Relaxed point defects in BaCaSi (Pnma)

Each is one defect in a periodic cell, named by the atoms that it adds and removes. Nearby atoms may have rearranged, and its site needn't be the most stable one. Unless it was free, the lattice is the bulk crystal's, which may come from another functional.

One interstitial Zn atom (Ba32Ca32Si32Zn, charge +1, atomic moments summing to 0.3 μB), relaxed in r2SCAN:
97
Lattice="8.5739 -10.1513 9.1151 -8.5739 -10.1513 9.1151 8.5739 -10.1513 -9.1151" pbc="T T T"
Ca 7.371 -11.42 -5.214
Ca 9.813 -13.933 -3.84
Si 6.726 -13.933 -3.549
Si 6.726 -8.909 -3.548
Ba 12.638 -16.507 -2.958
Ba 4.046 -16.503 -2.929
Ba 4.085 -11.42 -2.942
Ba 4.047 -6.338 -2.929
Ba 8.342 -16.486 -1.577
Ba 8.336 -11.421 -1.564
Si 2.41 -19.054 -0.98
Si 10.986 -19.052 -1.015
Si 2.448 -14.018 -1.002
Si 11.069 -13.937 -0.95
Si 2.448 -8.823 -1.002
Si 2.41 -3.787 -0.98
Ca 14.063 -19.066 -0.709
Ca 5.51 -19.048 -0.667
Ca 5.493 -13.958 -0.683
Ca 5.493 -8.882 -0.682
Ca 2.96 -11.421 0.645
Ca 3.12 -16.556 0.666
Ca 11.663 -16.511 0.674
Ca 3.121 -6.285 0.667
Si 6.161 -16.498 0.988
Si 6.101 -11.42 0.991
Ba 0.229 -19.079 1.617
Ba 8.813 -19.033 1.624
Ba 0.251 -14.412 1.558
Ba 8.828 -13.954 1.603
Zn 0.044 -11.421 1.643
Ba 0.252 -8.431 1.559
Ba 0.23 -3.761 1.617
Ba 4.522 -13.986 2.898
Ba 4.522 -8.856 2.899
Ba 13.091 -19.053 2.959
Ba 4.537 -19.047 2.98
Si 1.649 -11.42 3.521
Si 1.875 -21.571 3.595
Si 10.451 -21.571 3.581
Si 1.873 -16.544 3.596
Si 10.447 -16.482 3.564
Si 1.872 -6.296 3.596
Ca 7.373 -21.571 3.888
Ca -1.245 -16.565 3.939
Ca 7.358 -16.493 3.853
Ca 7.349 -11.42 3.85
Ca -1.246 -6.276 3.937
Ca -1.4 -11.42 4.127
Ca 9.808 -24.128 5.242
Ca 9.807 -19.015 5.243
Ca 1.135 -13.989 5.225
Ca 9.793 -13.942 5.223
Ca 1.136 -8.852 5.225
Ca 1.239 -19.059 5.276
Si 6.727 -24.125 5.536
Si 6.727 -19.019 5.537
Si 6.699 -13.946 5.51
Si 6.699 -8.896 5.51
Si -1.898 -14.02 5.596
Si -1.898 -8.821 5.595
Ba 3.989 -11.42 6.072
Ba 4.076 -21.572 6.152
Ba 4.064 -16.486 6.159
Ba -4.6 -11.421 6.228
Ba 8.338 -26.713 7.437
Ba 8.339 -16.43 7.438
Ba 8.446 -21.571 7.467
Ba -0.231 -16.505 7.539
Ba 8.326 -11.42 7.485
Ba -0.205 -11.419 7.598
Si 2.412 -13.94 8.101
Si 2.496 -19.056 8.166
Ca 5.563 -24.136 8.414
Ca 5.563 -19.008 8.415
Ca -3.065 -13.943 8.447
Ca 5.49 -13.925 8.407
Ca 3.13 -21.572 9.828
Ca 3.09 -16.48 9.79
Ca -5.498 -11.42 9.832
Ca 3.087 -11.42 9.787
Si 6.16 -26.695 10.086
Si -2.413 -16.493 10.103
Si 6.16 -16.447 10.086
Si -2.423 -11.42 10.125
Si 6.163 -11.42 10.099
Si 6.249 -21.572 10.196
Ba 0.254 -19.039 10.717
Ba 0.24 -13.958 10.74
Ba 4.523 -24.162 12.084
Ba 4.522 -18.981 12.084
Ba -4.037 -13.944 12.094
Ba 4.516 -13.938 12.074
Si 1.882 -21.571 12.675
Si 1.873 -16.509 12.679
Ca -1.215 -16.498 12.967
Ca 1.219 -19.05 14.338

One interstitial C atom (Ba16CCa16Si16, charge +2), loosely relaxed in r2SCAN:
49
Lattice="-8.5739 0 9.1151 -8.5739 0 -9.1151 -8.5739 -10.1513 0" pbc="T T T"
Ca -14.075 -6.37 -8.393
Ba -16.905 -8.916 -7.484
Ba -12.637 -3.811 -6.163
Si -15.292 -6.38 -5.527
Si -6.737 -1.295 -5.49
Ca -9.794 -1.285 -5.24
Ca -15.989 -3.821 -4.061
Ca -15.943 -8.902 -3.857
Ca -7.398 -3.814 -3.803
Si -19.035 -8.906 -3.544
Si -10.522 -3.818 -3.489
Ba -13.013 -6.466 -2.978
Ba -13 -1.165 -2.972
Ba -4.537 -1.283 -2.903
Ba -17.472 -6.451 -1.656
Ba -8.824 -6.357 -1.57
Ba -8.824 -1.262 -1.573
Si -14.833 -3.808 -1.254
Si -23.302 -8.962 -0.959
Si -14.739 -8.798 -0.962
Si -6.139 -3.815 -0.952
Ca -20.24 -8.89 -0.626
Ca -11.674 -8.877 -0.627
Ca -11.615 -3.813 -0.546
C -14.056 -3.808 0.304
Ca -5.503 -1.261 0.711
Ca -14.026 -6.346 0.812
Ca -14.024 -1.284 0.807
Si -19.565 -6.364 1.011
Si -10.991 -6.365 1.021
Si -10.985 -1.264 1.018
Si -2.426 -1.269 1.011
Ba -16.912 -8.849 1.64
Ba -16.86 -3.817 1.632
Ba -8.333 -3.81 1.577
Ba -21.209 -8.887 2.986
Ba -12.63 -8.891 2.984
Ba -12.683 -3.808 3.018
Si -15.314 -6.319 3.628
Si -6.709 -1.255 3.589
Ca -18.371 -6.344 3.889
Ca -9.804 -6.347 3.866
Ca -9.798 -1.278 3.872
Ca -15.931 -8.875 5.264
Si -19.033 -8.878 5.571
Si -10.389 -3.812 5.628
Ba -13.111 -6.348 6.213
Ba -8.907 -1.168 7.468
Ca -11.626 -3.811 8.488

One interstitial C atom (Ba16CCa16Si16, charge +4), loosely relaxed in r2SCAN:
49
Lattice="-8.5739 0 9.1151 -8.5739 0 -9.1151 -8.5739 -10.1513 0" pbc="T T T"
Ca -14.027 -6.384 -8.45
Ba -16.813 -8.954 -7.466
Ba -12.578 -3.808 -6.177
Si -15.291 -6.403 -5.571
Si -6.671 -1.241 -5.55
Ca -9.795 -1.223 -5.24
Ca -7.367 -3.789 -3.929
Ca -15.954 -8.894 -3.811
Ca -15.919 -3.812 -3.832
Si -10.38 -3.803 -3.686
Si -19.028 -8.89 -3.572
Ba -13.157 -6.438 -3.092
Ba -13.177 -1.194 -3.089
Ba -4.493 -1.244 -2.904
Ba -17.379 -6.345 -1.551
Ba -8.718 -6.22 -1.605
Ba -8.715 -1.372 -1.582
Ca -11.854 -3.8 -1.145
Si -14.8 -3.804 -1.035
Si -6.144 -3.808 -1.042
Si -23.219 -8.959 -0.946
Si -14.648 -8.813 -0.933
Ca -11.625 -8.888 -0.76
Ca -20.215 -8.838 -0.79
Ca -14.146 -6.208 0.67
Ca -14.125 -1.41 0.666
Ca -5.453 -1.247 0.666
Si -19.564 -6.442 1.004
Si -2.414 -1.181 1.002
Si -10.942 -5.652 1.09
C -10.883 -3.849 1.114
Si -10.95 -2.042 1.124
Ba -17.006 -3.803 1.613
Ba -16.826 -8.814 1.659
Ba -8.044 -3.829 1.743
Ba -21.258 -8.887 2.96
Ba -12.72 -8.901 2.958
Ba -12.809 -3.822 3.282
Si -6.721 -1.217 3.535
Si -15.268 -6.372 3.574
Ca -18.367 -6.375 3.88
Ca -9.757 -6.306 4.003
Ca -9.756 -1.344 4.002
Ca -15.978 -8.884 5.314
Si -19.027 -8.887 5.543
Si -10.395 -3.82 5.656
Ba -13.094 -6.346 6.192
Ba -8.826 -1.273 7.547
Ca -11.657 -3.813 8.433

One interstitial C atom (Ba16CCa16Si16, charge -2), loosely relaxed in r2SCAN:
49
Lattice="-8.5739 0 9.1151 -8.5739 0 -9.1151 -8.5739 -10.1513 0" pbc="T T T"
Ca -14.056 -6.367 -8.444
Ba -16.911 -8.907 -7.529
Ba -12.614 -3.814 -6.206
Si -15.28 -6.344 -5.577
Si -6.713 -1.265 -5.579
Ca -9.787 -1.255 -5.278
Ca -15.928 -8.88 -3.862
Ca -15.932 -3.834 -3.87
Ca -7.366 -3.803 -3.872
Si -18.983 -8.909 -3.565
Si -10.451 -3.827 -3.611
Ba -13.079 -6.369 -3.004
Ba -13.062 -1.264 -2.969
Ba -4.513 -1.271 -3.007
Ba -8.82 -6.371 -1.64
Ba -17.403 -6.345 -1.647
Ba -8.823 -1.296 -1.634
Si -14.806 -8.894 -1.163
Si -23.272 -8.898 -0.978
Si -14.725 -3.83 -0.998
Si -6.142 -3.815 -1.006
Ca -20.151 -8.897 -0.67
Ca -11.659 -3.833 -0.706
Ca -11.758 -8.905 -0.57
C -13.979 -8.911 0.509
Ca -14.032 -6.45 0.693
Ca -14.051 -1.294 0.672
Ca -5.44 -1.205 0.711
Si -10.918 -6.293 0.948
Si -19.569 -6.352 0.967
Si -2.335 -1.364 0.967
Si -10.991 -1.297 0.974
Ba -16.692 -8.9 1.585
Ba -16.885 -3.836 1.604
Ba -8.314 -3.81 1.582
Ba -12.734 -8.875 2.879
Ba -12.612 -3.855 2.916
Ba -21.188 -8.906 2.957
Si -15.286 -6.326 3.624
Si -6.704 -1.318 3.621
Ca -18.336 -6.39 3.83
Ca -9.788 -6.386 3.835
Ca -9.754 -1.266 3.836
Ca -15.933 -8.915 5.264
Si -18.989 -8.906 5.53
Si -10.444 -3.831 5.499
Ba -13.077 -6.385 6.146
Ba -8.814 -1.282 7.484
Ca -11.659 -3.802 8.396

One interstitial C atom (Ba16CCa16Si16, charge -1, atomic moments summing to 0.4 μB), loosely relaxed in r2SCAN:
49
Lattice="-8.5739 0 9.1151 -8.5739 0 -9.1151 -8.5739 -10.1513 0" pbc="T T T"
Ca -14.08 -6.347 -8.459
Ba -16.934 -8.878 -7.556
Ba -12.643 -3.794 -6.216
Si -15.3 -6.327 -5.586
Si -6.733 -1.264 -5.588
Ca -9.811 -1.245 -5.303
Ca -15.959 -8.879 -3.936
Ca -15.955 -3.815 -3.889
Ca -7.384 -3.796 -3.894
Si -19.01 -8.884 -3.586
Si -10.471 -3.817 -3.626
Ba -13.082 -6.333 -3.024
Ba -4.542 -1.252 -3.002
Ba -13.097 -1.245 -2.971
Ba -17.421 -6.348 -1.657
Ba -8.839 -6.349 -1.66
Ba -8.889 -1.288 -1.67
Si -14.84 -8.913 -1.201
Si -23.293 -8.884 -0.992
Si -14.74 -3.846 -1.005
Si -6.165 -3.779 -1.013
Ca -20.179 -8.879 -0.686
Ca -11.674 -3.814 -0.706
Ca -11.754 -8.86 -0.619
C -14.027 -8.867 0.424
Ca -14.021 -6.408 0.718
Ca -14.077 -1.28 0.664
Ca -5.484 -1.198 0.708
Si -19.586 -6.337 0.948
Si -10.941 -6.284 0.945
Si -2.39 -1.313 0.948
Si -11.013 -1.284 0.964
Ba -16.757 -8.904 1.56
Ba -16.926 -3.83 1.581
Ba -8.342 -3.785 1.58
Ba -12.741 -8.881 2.888
Ba -12.625 -3.811 2.908
Ba -21.21 -8.888 2.951
Si -15.309 -6.32 3.597
Si -6.727 -1.288 3.6
Ca -18.36 -6.369 3.815
Ca -9.805 -6.36 3.821
Ca -9.782 -1.251 3.829
Ca -15.957 -8.89 5.253
Si -19.019 -8.89 5.529
Si -10.462 -3.812 5.502
Ba -13.101 -6.368 6.143
Ba -8.845 -1.259 7.473
Ca -11.681 -3.791 8.395

One interstitial C atom (Ba16CCa16Si16, charge +1, atomic moments summing to 0.4 μB), loosely relaxed in r2SCAN:
49
Lattice="-8.5739 0 9.1151 -8.5739 0 -9.1151 -8.5739 -10.1513 0" pbc="T T T"
Ca -14.068 -6.365 -8.395
Ba -16.906 -8.922 -7.486
Ba -12.633 -3.811 -6.172
Si -15.288 -6.358 -5.528
Si -6.733 -1.285 -5.492
Ca -9.797 -1.283 -5.241
Ca -15.961 -3.804 -3.997
Ca -15.948 -8.894 -3.857
Ca -7.404 -3.818 -3.8
Si -19.043 -8.906 -3.555
Si -10.519 -3.822 -3.496
Ba -13.046 -6.433 -2.958
Ba -13.053 -1.183 -2.962
Ba -4.535 -1.287 -2.901
Ba -17.441 -6.439 -1.657
Ba -8.824 -6.359 -1.565
Ba -8.829 -1.255 -1.576
Si -14.832 -3.832 -1.205
Si -23.311 -8.927 -0.963
Si -14.736 -8.852 -0.974
Si -6.145 -3.815 -0.951
Ca -20.243 -8.882 -0.633
Ca -11.674 -8.885 -0.639
Ca -11.639 -3.8 -0.523
C -14.039 -3.81 0.368
Ca -5.498 -1.266 0.712
Ca -14.045 -6.323 0.766
Ca -14.024 -1.307 0.764
Si -19.559 -6.355 1.008
Si -10.985 -6.381 1.016
Si -2.419 -1.274 1.005
Si -10.965 -1.236 1.014
Ba -16.908 -8.857 1.625
Ba -16.848 -3.826 1.638
Ba -8.334 -3.797 1.586
Ba -21.209 -8.898 2.978
Ba -12.636 -8.883 2.968
Ba -12.714 -3.816 3.002
Si -15.313 -6.328 3.628
Si -6.707 -1.248 3.583
Ca -18.373 -6.352 3.887
Ca -9.797 -6.34 3.864
Ca -9.79 -1.278 3.869
Ca -15.944 -8.88 5.262
Si -19.036 -8.887 5.57
Si -10.391 -3.812 5.621
Ba -13.107 -6.346 6.218
Ba -8.864 -1.193 7.474
Ca -11.625 -3.813 8.48

One interstitial C atom (Ba16CCa16Si16, charge +3, atomic moments summing to 0.3 μB), relaxed in r2SCAN:
49
Lattice="-8.5739 0 9.1151 -8.5739 0 -9.1151 -8.5739 -10.1513 0" pbc="T T T"
Ca -14.032 -6.387 -8.449
Ba -16.81 -8.946 -7.466
Ba -12.592 -3.802 -6.179
Si -15.286 -6.403 -5.573
Si -6.676 -1.246 -5.551
Ca -9.795 -1.222 -5.245
Ca -7.366 -3.793 -3.923
Ca -15.958 -8.897 -3.811
Ca -15.93 -3.822 -3.825
Si -10.384 -3.8 -3.7
Si -19.016 -8.885 -3.575
Ba -13.155 -6.431 -3.065
Ba -13.165 -1.207 -3.058
Ba -4.491 -1.234 -2.896
Ba -17.374 -6.356 -1.568
Ba -8.746 -6.195 -1.596
Ba -8.766 -1.397 -1.567
Ca -11.849 -3.813 -1.119
Si -14.821 -3.809 -1.034
Si -6.138 -3.806 -1.031
Si -23.23 -8.949 -0.947
Si -14.659 -8.814 -0.934
Ca -20.217 -8.895 -0.79
Ca -11.632 -8.849 -0.764
Ca -14.101 -6.206 0.655
Ca -14.098 -1.422 0.653
Ca -5.457 -1.236 0.66
Si -19.566 -6.451 0.993
Si -2.416 -1.17 0.994
Si -10.947 -5.648 1.084
C -10.881 -3.836 1.12
Si -10.965 -2.018 1.113
Ba -16.988 -3.799 1.614
Ba -16.816 -8.832 1.668
Ba -8.062 -3.815 1.746
Ba -21.254 -8.9 2.947
Ba -12.709 -8.892 2.965
Ba -12.776 -3.821 3.264
Si -6.706 -1.218 3.546
Si -15.27 -6.369 3.571
Ca -18.371 -6.376 3.881
Ca -9.758 -6.292 3.982
Ca -9.753 -1.35 3.984
Ca -15.975 -8.88 5.318
Si -19.031 -8.899 5.528
Si -10.401 -3.816 5.66
Ba -13.094 -6.356 6.196
Ba -8.812 -1.282 7.561
Ca -11.658 -3.808 8.432

One interstitial C atom (Ba32CCa32Si32), relaxed in r2SCAN:
97
Lattice="8.5739 -10.1513 9.1151 -8.5739 -10.1513 9.1151 8.5739 -10.1513 -9.1151" pbc="T T T"
Ca 7.342 -11.419 -5.275
Ca 9.801 -13.958 -3.862
Si 6.714 -13.957 -3.573
Si 6.678 -8.88 -3.62
Ba 4.057 -16.509 -2.936
Ba 12.651 -16.487 -2.939
Ba 4.048 -11.404 -2.935
Ba 4.057 -6.357 -2.935
Ba 8.261 -11.466 -1.657
Ba 8.334 -16.504 -1.598
Si 2.419 -19.033 -0.968
Si 2.423 -13.957 -0.962
Si 10.993 -13.876 -0.96
Si 2.44 -8.88 -0.967
Si 2.43 -3.805 -0.963
Si 11.006 -19.034 -0.949
Ca 5.504 -19.033 -0.659
Ca 14.075 -19.031 -0.682
Ca 5.491 -13.974 -0.682
Ca 5.556 -8.881 -0.681
Ca 3.063 -16.503 0.703
Ca 11.636 -16.469 0.69
Ca 3.075 -11.41 0.689
Ca 3.079 -6.349 0.688
Si 6.144 -16.493 0.991
Si 6.152 -11.433 0.974
Ba 0.212 -19.03 1.584
Ba 8.802 -19.034 1.61
Ba 0.229 -13.937 1.616
Ba 8.802 -13.939 1.619
Ba 0.236 -8.876 1.625
Ba 0.236 -3.824 1.62
Ba 13.068 -19.032 2.916
Ba 4.521 -13.939 2.928
Ba 4.538 -8.88 2.932
Ba 4.508 -19.033 2.996
Si 1.848 -21.579 3.581
Si 10.443 -21.572 3.58
Si 1.842 -16.483 3.575
Si 10.444 -16.491 3.58
Si 1.877 -11.419 3.596
Si 1.884 -6.342 3.597
Ca -1.229 -16.492 3.845
Ca 7.37 -21.565 3.866
Ca 7.37 -16.499 3.864
Ca -1.212 -11.4 3.896
Ca 7.362 -11.407 3.866
Ca -1.209 -6.359 3.893
Ca 1.173 -19.037 5.157
Ca 9.799 -19.029 5.25
Ca 9.789 -24.094 5.264
Ca 1.221 -13.955 5.252
Ca 9.79 -13.971 5.266
Ca 1.241 -8.88 5.269
Si 6.695 -24.098 5.531
Si -1.857 -13.961 5.546
Si 6.698 -13.965 5.528
Si 6.695 -8.879 5.541
Si 6.726 -19.031 5.558
Si -1.816 -8.881 5.601
Ba 4.096 -21.597 6.131
Ba 4.1 -16.447 6.107
Ba -4.52 -11.407 6.185
Ba 4.077 -11.422 6.174
Ba 8.343 -26.62 7.508
Ba 8.323 -21.531 7.511
Ba -0.279 -16.471 7.467
Ba 8.333 -16.52 7.51
Ba -0.238 -11.408 7.52
Ba 8.349 -11.438 7.506
Si 2.319 -19.065 7.909
Si 2.429 -14.047 8.152
Ca 5.496 -24.081 8.446
Ca 5.512 -13.977 8.445
Ca -3.073 -13.942 8.432
Ca 5.428 -19.008 8.513
C 3.115 -19.015 9.517
Ca -5.507 -11.412 9.82
Ca 3.065 -11.445 9.806
Ca 3.117 -21.527 9.933
Ca 3.163 -16.538 9.933
Si 6.137 -26.631 10.079
Si 6.184 -21.584 10.12
Si -2.411 -16.485 10.08
Si 6.221 -16.454 10.125
Si -2.427 -11.42 10.107
Si 6.14 -11.425 10.078
Ba 0.384 -19.052 10.698
Ba 0.238 -13.983 10.731
Ba -4.053 -13.967 12.048
Ba 4.518 -24.121 12.094
Ba 4.468 -19.035 12.072
Ba 4.526 -13.94 12.094
Si 1.852 -16.476 12.749
Si 1.849 -21.588 12.759
Ca -1.21 -16.507 12.971
Ca 1.198 -19.03 14.386

One interstitial P atom (Ba16Ca16PSi16, charge -1), relaxed in r2SCAN:
49
Lattice="-8.5739 0 9.1151 -8.5739 0 -9.1151 -8.5739 -10.1513 0" pbc="T T T"
Ca -14.068 -6.329 -8.471
Ba -16.805 -8.882 -7.572
Ba -12.634 -3.931 -6.112
Si -15.273 -6.334 -5.6
Si -6.7 -1.27 -5.614
Ca -9.831 -1.28 -5.341
Ca -16.139 -8.885 -4.165
Ca -15.902 -3.872 -3.905
Ca -7.34 -3.744 -3.915
Si -19.128 -8.894 -3.654
Si -10.441 -3.832 -3.628
Ba -13.094 -1.251 -2.994
Ba -13.257 -6.638 -2.676
Ba -4.672 -0.988 -2.701
Ba -17.522 -6.3 -1.692
Ba -8.768 -6.226 -1.685
Ba -8.99 -1.35 -1.695
Si -15.563 -8.962 -1.409
Si -23.282 -8.883 -1.013
Si -14.736 -3.851 -1.001
Si -6.152 -3.78 -1.008
Ca -20.173 -8.884 -0.69
Ca -11.665 -3.82 -0.736
Ca -11.173 -8.87 -0.557
P -13.828 -8.829 -0.026
Ca -14.065 -1.307 0.641
Ca -5.446 -1.354 0.794
Ca -13.975 -6.187 0.859
Si -10.87 -6.227 0.94
Si -2.318 -1.385 0.934
Si -19.595 -6.355 0.972
Si -11.028 -1.273 0.989
Ba -16.81 -8.882 1.586
Ba -16.941 -3.869 1.584
Ba -8.352 -3.749 1.586
Ba -21.213 -8.884 2.937
Ba -12.666 -8.871 2.911
Ba -12.61 -3.656 3.033
Si -15.311 -6.326 3.623
Si -6.721 -1.282 3.61
Ca -9.831 -6.316 3.775
Ca -18.4 -6.375 3.873
Ca -9.811 -1.247 3.875
Ca -15.97 -8.891 5.266
Si -10.428 -3.805 5.503
Si -19.04 -8.896 5.552
Ba -13.099 -6.363 6.12
Ba -8.773 -1.388 7.439
Ca -11.662 -3.801 8.373

One interstitial P atom (Ba16Ca16PSi16, charge +1), relaxed in r2SCAN:
49
Lattice="-8.5739 0 9.1151 -8.5739 0 -9.1151 -8.5739 -10.1513 0" pbc="T T T"
Ca -14.004 -6.291 -8.477
Ba -16.901 -8.441 -7.586
P -8.42 -1.237 -7.522
Ba -12.605 -3.861 -6.091
Si -6.943 -1.275 -5.649
Si -15.246 -6.272 -5.541
Ca -9.899 -1.262 -5.045
Ca -15.979 -8.817 -3.905
Ca -7.408 -3.881 -3.907
Ca -15.929 -3.8 -3.876
Si -18.999 -8.832 -3.543
Si -10.419 -3.857 -3.541
Ba -4.63 -1.289 -3.181
Ba -13.074 -6.367 -2.963
Ba -13.123 -1.26 -2.935
Ba -17.402 -6.374 -1.651
Ba -8.823 -6.314 -1.634
Ba -8.779 -1.269 -1.534
Si -14.64 -8.972 -1.024
Si -23.271 -8.809 -1.041
Si -14.709 -3.868 -1.039
Si -6.071 -3.722 -1.021
Ca -20.241 -8.898 -0.7
Ca -11.58 -8.893 -0.746
Ca -11.67 -3.779 -0.705
Ca -14.025 -6.4 0.635
Ca -14.246 -1.26 0.624
Ca -5.357 -1.271 0.704
Si -19.556 -6.386 0.962
Si -11.001 -6.316 0.956
Si -11.05 -1.272 1.009
Si -2.21 -1.297 1.165
Ba -16.885 -8.935 1.592
Ba -16.91 -4.204 1.552
Ba -8.306 -3.747 1.596
Ba -12.633 -3.844 2.842
Ba -21.204 -8.842 2.871
Ba -12.601 -8.811 2.998
Si -6.661 -1.265 3.539
Si -15.25 -6.414 3.566
Ca -18.37 -6.411 3.89
Ca -9.801 -6.269 3.887
Ca -9.776 -1.263 3.893
Ca -15.931 -8.89 5.241
Si -19.029 -8.904 5.525
Si -10.466 -3.784 5.517
Ba -13.081 -6.323 6.14
Ba -8.694 -1.27 7.531
Ca -11.588 -3.814 8.379

One interstitial P atom (Ba16Ca16PSi16, charge +3), loosely relaxed in r2SCAN:
49
Lattice="-8.5739 0 9.1151 -8.5739 0 -9.1151 -8.5739 -10.1513 0" pbc="T T T"
Ca -14.021 -6.269 -8.483
Si -10.735 -1.287 -7.945
Ba -16.89 -8.408 -7.565
P -8.427 -1.264 -7.553
Ba -12.62 -3.873 -6.088
Si -7.009 -1.303 -5.698
Si -15.242 -6.297 -5.539
Ca -9.929 -1.27 -5.041
Ca -15.984 -8.831 -3.901
Ca -7.413 -3.866 -3.881
Ca -15.917 -3.805 -3.884
Si -18.998 -8.825 -3.548
Si -10.43 -3.858 -3.529
Ba -4.602 -1.26 -3.177
Ba -13.072 -6.382 -2.945
Ba -13.122 -1.265 -2.917
Ba -17.395 -6.378 -1.657
Ba -8.82 -6.306 -1.642
Ba -8.796 -1.27 -1.535
Si -14.63 -8.984 -1.034
Si -23.264 -8.803 -1.031
Si -14.704 -3.847 -1.028
Si -6.069 -3.716 -1.028
Ca -20.226 -8.89 -0.704
Ca -11.557 -8.898 -0.74
Ca -11.646 -3.778 -0.688
Ca -14.031 -6.424 0.631
Ca -14.233 -1.249 0.615
Ca -5.407 -1.281 0.689
Si -19.565 -6.345 0.96
Si -11.012 -6.336 0.957
Si -11.06 -1.254 1.018
Ba -16.882 -8.955 1.61
Ba -16.875 -4.279 1.561
Ba -8.306 -3.738 1.605
Ba -21.182 -8.818 2.842
Ba -12.615 -3.851 2.831
Ba -12.616 -8.811 2.997
Si -6.67 -1.263 3.543
Si -15.254 -6.398 3.573
Ca -18.398 -6.404 3.902
Ca -9.818 -6.267 3.893
Ca -9.787 -1.262 3.895
Ca -15.916 -8.884 5.245
Si -19.028 -8.898 5.534
Si -10.461 -3.777 5.513
Ba -13.078 -6.316 6.142
Ba -8.688 -1.268 7.498
Ca -11.573 -3.818 8.365

One interstitial P atom (Ba16Ca16PSi16, atomic moments summing to 0.3 μB), loosely relaxed in r2SCAN:
49
Lattice="-8.5739 0 9.1151 -8.5739 0 -9.1151 -8.5739 -10.1513 0" pbc="T T T"
Ca -14.011 -6.302 -8.474
Ba -16.907 -8.479 -7.611
P -8.416 -1.249 -7.421
Ba -12.609 -3.835 -6.123
Si -6.778 -1.265 -5.571
Si -15.246 -6.279 -5.54
Ca -9.864 -1.264 -5.089
Ca -15.959 -8.84 -3.904
Ca -7.391 -3.858 -3.911
Ca -15.93 -3.801 -3.872
Si -19.003 -8.841 -3.557
Si -10.427 -3.843 -3.553
Ba -4.566 -1.284 -3.049
Ba -13.073 -6.359 -2.948
Ba -13.112 -1.264 -2.947
Ba -17.394 -6.382 -1.663
Ba -8.816 -6.301 -1.649
Ba -8.774 -1.272 -1.552
Si -14.695 -8.927 -1.009
Si -23.263 -8.825 -1.048
Si -14.702 -3.855 -1.04
Si -6.126 -3.767 -1.01
Ca -20.239 -8.897 -0.699
Ca -11.618 -8.921 -0.746
Ca -11.67 -3.781 -0.699
Ca -14.029 -6.388 0.642
Ca -14.255 -1.261 0.649
Ca -5.406 -1.271 0.675
Si -11.005 -6.323 0.947
Si -19.563 -6.378 0.954
Si -11.034 -1.273 0.992
Si -2.258 -1.279 1.042
Ba -16.917 -4.182 1.52
Ba -16.897 -8.923 1.59
Ba -8.32 -3.761 1.59
Ba -21.201 -8.88 2.888
Ba -12.629 -3.812 2.862
Ba -12.602 -8.842 2.972
Si -6.67 -1.265 3.542
Si -15.254 -6.401 3.568
Ca -18.371 -6.394 3.882
Ca -9.799 -6.289 3.88
Ca -9.774 -1.263 3.886
Ca -15.931 -8.889 5.237
Si -19.019 -8.893 5.518
Si -10.45 -3.799 5.509
Ba -13.082 -6.328 6.154
Ba -8.721 -1.271 7.563
Ca -11.62 -3.778 8.372

One interstitial P atom (Ba16Ca16PSi16, charge +2, atomic moments summing to 0.3 μB), loosely relaxed in r2SCAN:
49
Lattice="-8.5739 0 9.1151 -8.5739 0 -9.1151 -8.5739 -10.1513 0" pbc="T T T"
Ca -14.014 -6.28 -8.488
Ba -16.892 -8.412 -7.586
P -8.425 -1.253 -7.536
Ba -12.624 -3.865 -6.085
Si -6.979 -1.289 -5.669
Si -15.241 -6.288 -5.542
Ca -9.921 -1.266 -5.043
Ca -15.986 -8.821 -3.9
Ca -7.417 -3.878 -3.889
Ca -15.929 -3.805 -3.88
Si -19.001 -8.829 -3.545
Si -10.428 -3.856 -3.537
Ba -4.598 -1.269 -3.171
Ba -13.075 -6.377 -2.934
Ba -13.124 -1.264 -2.929
Ba -17.392 -6.377 -1.657
Ba -8.817 -6.314 -1.647
Ba -8.788 -1.27 -1.527
Si -14.638 -8.983 -1.03
Si -23.27 -8.81 -1.038
Si -14.709 -3.853 -1.034
Si -6.069 -3.713 -1.026
Ca -11.573 -8.888 -0.753
Ca -20.239 -8.893 -0.697
Ca -11.664 -3.778 -0.698
Ca -14.029 -6.413 0.621
Ca -14.233 -1.253 0.621
Ca -5.39 -1.275 0.704
Si -19.562 -6.361 0.964
Si -11.006 -6.327 0.957
Si -11.054 -1.265 1.013
Si -2.188 -1.287 1.162
Ba -16.883 -4.257 1.549
Ba -16.876 -8.953 1.603
Ba -8.301 -3.735 1.599
Ba -12.605 -3.843 2.838
Ba -21.176 -8.84 2.854
Ba -12.619 -8.817 3.002
Si -6.667 -1.265 3.546
Si -15.248 -6.399 3.566
Ca -18.377 -6.408 3.898
Ca -9.806 -6.266 3.892
Ca -9.784 -1.262 3.894
Ca -15.928 -8.883 5.242
Si -19.027 -8.901 5.528
Si -10.464 -3.78 5.516
Ba -13.084 -6.322 6.152
Ba -8.694 -1.268 7.508
Ca -11.583 -3.819 8.367
